Relaxed structures: F-43m GaP(110) on R-3 ZnSnF6(01-12)

4 cells of GaP(110) on 3 of ZnSnF6(01-12), with [001] along [01-1-1]; the film is strained by +0.9% and −2.4% in the plane and +0.2% along its normal. The learned potential PET-MAD placed the film on the substrate, for up to three pairs of terminations. DFT then relaxed up to 6 Å on each side of the interface, with the rest of the substrate held and the rest of the film rigid, and the same atoms of each slab alone.

The interface (90 F, 40 Ga, 40 P, 15 Sn and 15 Zn atoms), relaxed in r2SCAN+rVV10:
200
Lattice="0 5.4848 0 -15.0001 0 0 0 0 50.4" pbc="T T F"
F -11.791 4.758 6.65
F -6.791 4.758 6.65
F -1.791 4.758 6.65
F -13.511 2.898 7.902
F -8.511 2.898 7.902
F -3.511 2.898 7.902
F -14.153 0.159 7.959
F -9.153 0.159 7.959
F -4.153 0.159 7.959
Sn -12.523 4.571 8.394
Sn -7.523 4.571 8.394
Sn -2.523 4.571 8.394
Zn -14.989 1.805 8.594
Zn -9.989 1.805 8.594
Zn -4.989 1.805 8.594
F -11.631 0.788 8.988
F -6.631 0.788 8.988
F -1.631 0.788 8.988
F -10.963 3.456 8.976
F -5.963 3.456 8.976
F -0.963 3.456 8.976
F -13.174 4.374 10.267
F -8.174 4.374 10.267
F -3.174 4.374 10.267
F -14.212 1.616 10.41
F -9.212 1.616 10.41
F -4.212 1.616 10.41
F -11.593 2.421 11.648
F -6.593 2.421 11.648
F -1.593 2.421 11.648
F -10.874 5.192 11.643
F -5.874 5.192 11.643
F -0.874 5.192 11.643
Sn -10 1.39 12.199
Sn -5 1.39 12.199
Sn 0 1.39 12.199
Zn -12.5 4.132 12.199
Zn -7.5 4.132 12.199
Zn -2.5 4.132 12.199
F -13.391 0.372 12.741
F -8.391 0.372 12.741
F -3.391 0.372 12.741
F -14.13 3.082 12.746
F -9.13 3.082 12.746
F -4.13 3.082 12.746
F -10.739 1.165 14.022
F -5.739 1.165 14.022
F -0.739 1.165 14.022
F -11.761 3.894 14.058
F -6.761 3.894 14.058
F -1.761 3.894 14.058
F -13.37 1.977 15.334
F -8.37 1.977 15.334
F -3.37 1.977 15.334
F -14.109 4.687 15.339
F -9.109 4.687 15.339
F -4.109 4.687 15.339
Zn -10 0.927 15.881
Zn -5 0.927 15.881
Zn 0 0.927 15.881
Sn -12.5 3.669 15.881
Sn -7.5 3.669 15.881
Sn -2.5 3.669 15.881
F -10.891 2.651 16.422
F -5.891 2.651 16.422
F -0.891 2.651 16.422
F -11.63 5.361 16.428
F -6.63 5.361 16.428
F -1.63 5.361 16.428
F -14.261 0.689 17.74
F -9.261 0.689 17.74
F -4.261 0.689 17.74
F -13.239 3.444 17.703
F -8.239 3.444 17.703
F -3.239 3.444 17.703
F -11.609 1.481 19.021
F -6.609 1.481 19.021
F -1.609 1.481 19.021
F -10.87 4.256 19.016
F -5.87 4.256 19.016
F -0.87 4.256 19.016
Zn -12.514 3.211 19.484
Zn -2.51 3.207 19.499
Sn -10.006 0.459 19.576
Sn -5.004 0.462 19.583
Sn -0.004 0.462 19.578
Zn -7.507 3.203 19.55
F -9.126 2.149 20.102
F -14.116 2.154 20.104
F -4.127 2.156 20.106
F -13.38 4.933 20.073
F -8.38 4.929 20.085
F -3.386 4.928 20.084
F -11.723 2.95 21.269
F -1.716 2.976 21.298
F -10.651 0.271 21.424
F -0.659 0.271 21.41
F -6.864 2.862 21.448
F -5.596 0.253 21.46
F -14.218 3.797 22.606
F -13.386 1.048 22.69
F -3.364 1.156 22.806
F -4.078 3.784 22.8
F -9.101 3.936 22.842
F -8.466 1.06 22.962
Sn -12.574 2.796 23.005
Sn -2.387 2.837 23.111
Sn -7.559 2.777 23.279
Zn -10.143 0.049 23.541
Zn -4.859 0.025 23.497
F -11.869 4.559 23.457
Zn -14.891 5.472 23.528
F -10.916 1.948 23.636
F -0.756 1.857 23.607
F -1.678 4.609 23.559
F -6.49 4.381 23.679
F -5.961 1.747 23.934
F -13.177 2.716 24.917
F -8.442 2.725 25.082
F -2.658 2.715 25.086
P -3.745 0.042 25.964
P -14.847 0.164 25.971
P -10.939 0.222 26.012
P -7.382 0.008 26.189
Ga -1.854 1.346 26.351
Ga -12.918 1.407 26.374
Ga -9.075 1.468 26.571
Ga -5.559 1.252 26.654
Ga -14.853 4.299 27.954
Ga -3.622 4.295 28.002
Ga -11.067 4.386 27.997
P -1.74 2.91 28.09
P -12.94 2.966 28.102
P -9.222 3.005 28.249
P -5.498 2.952 28.189
Ga -7.356 4.361 28.191
P -14.848 0.169 29.96
P -11.118 0.189 30.007
P -3.582 0.164 29.988
Ga -12.982 1.601 30.036
Ga -1.715 1.581 30.043
P -7.344 0.225 30.096
Ga -9.249 1.574 30.092
Ga -5.444 1.568 30.087
P -12.968 2.948 31.967
P -9.218 2.948 31.967
P -5.468 2.948 31.967
P -1.718 2.948 31.967
Ga -14.843 4.338 31.967
Ga -11.093 4.338 31.967
Ga -7.343 4.338 31.967
Ga -3.593 4.338 31.967
P -14.843 0.205 33.892
P -11.093 0.205 33.892
P -7.343 0.205 33.892
P -3.593 0.205 33.892
Ga -12.968 1.595 33.892
Ga -9.218 1.595 33.892
Ga -5.468 1.595 33.892
Ga -1.718 1.595 33.892
P -12.968 2.948 35.816
P -9.218 2.948 35.816
P -5.468 2.948 35.816
P -1.718 2.948 35.816
Ga -14.843 4.338 35.816
Ga -11.093 4.338 35.816
Ga -7.343 4.338 35.816
Ga -3.593 4.338 35.816
P -14.843 0.205 37.741
P -11.093 0.205 37.741
P -7.343 0.205 37.741
P -3.593 0.205 37.741
Ga -12.968 1.595 37.741
Ga -9.218 1.595 37.741
Ga -5.468 1.595 37.741
Ga -1.718 1.595 37.741
Ga -14.842 4.323 39.64
Ga -11.092 4.323 39.64
Ga -7.342 4.323 39.64
Ga -3.592 4.323 39.64
P -12.969 2.924 39.68
P -9.219 2.924 39.68
P -5.468 2.924 39.68
P -1.719 2.924 39.68
P -14.845 0.207 41.567
P -11.095 0.207 41.567
P -7.345 0.207 41.567
P -3.595 0.207 41.567
Ga -12.969 1.597 41.661
Ga -9.219 1.597 41.661
Ga -5.469 1.597 41.661
Ga -1.719 1.597 41.661
Ga -14.848 3.955 43.098
Ga -11.098 3.955 43.098
Ga -7.348 3.955 43.098
Ga -3.598 3.955 43.098
P -12.974 2.793 43.713
P -9.224 2.793 43.713
P -5.474 2.793 43.713
P -1.724 2.793 43.713

The strained slab of F-43m GaP(110) alone (40 Ga and 40 P atoms), relaxed in r2SCAN+rVV10:
80
Lattice="0 5.4848 0 -15.0001 0 0 0 0 30.72" pbc="T T F"
P -14.832 0.074 6.5
P -11.081 0.074 6.5
P -7.334 0.074 6.5
P -3.583 0.074 6.501
Ga -12.956 1.236 7.118
Ga -9.207 1.238 7.116
Ga -5.458 1.236 7.118
Ga -1.707 1.236 7.119
P -12.954 2.972 8.649
P -9.204 2.972 8.649
P -5.454 2.973 8.649
P -1.704 2.973 8.65
Ga -14.827 4.363 8.554
Ga -11.077 4.363 8.554
Ga -7.327 4.363 8.554
Ga -3.577 4.363 8.555
P -14.827 0.206 10.536
P -11.077 0.206 10.536
P -7.327 0.206 10.536
P -3.577 0.206 10.536
Ga -12.95 1.603 10.576
Ga -9.2 1.603 10.576
Ga -5.451 1.603 10.576
Ga -1.7 1.603 10.576
P -12.952 2.971 12.474
P -9.202 2.971 12.474
P -5.452 2.971 12.474
P -1.702 2.971 12.474
Ga -14.826 4.361 12.474
Ga -11.076 4.361 12.474
Ga -7.326 4.361 12.474
Ga -3.576 4.361 12.474
P -14.827 0.228 14.398
P -11.077 0.228 14.398
P -7.327 0.228 14.398
P -3.577 0.228 14.398
Ga -12.951 1.618 14.398
Ga -9.201 1.618 14.398
Ga -5.451 1.618 14.398
Ga -1.701 1.618 14.398
P -12.952 2.971 16.323
P -9.202 2.971 16.323
P -5.452 2.971 16.323
P -1.702 2.971 16.323
Ga -14.826 4.361 16.323
Ga -11.076 4.361 16.323
Ga -7.326 4.361 16.323
Ga -3.576 4.361 16.323
P -14.827 0.228 18.248
P -11.077 0.228 18.248
P -7.327 0.228 18.248
P -3.577 0.228 18.248
Ga -12.951 1.618 18.248
Ga -9.201 1.618 18.248
Ga -5.451 1.618 18.248
Ga -1.701 1.618 18.248
Ga -14.826 4.346 20.146
Ga -11.076 4.346 20.146
Ga -7.326 4.346 20.146
Ga -3.575 4.346 20.146
P -12.952 2.947 20.186
P -9.202 2.947 20.186
P -5.452 2.947 20.186
P -1.702 2.947 20.186
P -14.829 0.231 22.074
P -11.079 0.231 22.074
P -7.329 0.231 22.074
P -3.579 0.231 22.074
Ga -12.952 1.62 22.168
Ga -9.202 1.62 22.168
Ga -5.452 1.62 22.168
Ga -1.702 1.62 22.168
Ga -14.832 3.978 23.604
Ga -11.082 3.978 23.604
Ga -7.332 3.978 23.604
Ga -3.582 3.978 23.604
P -12.958 2.816 24.22
P -9.207 2.816 24.22
P -5.457 2.816 24.22
P -1.707 2.816 24.22
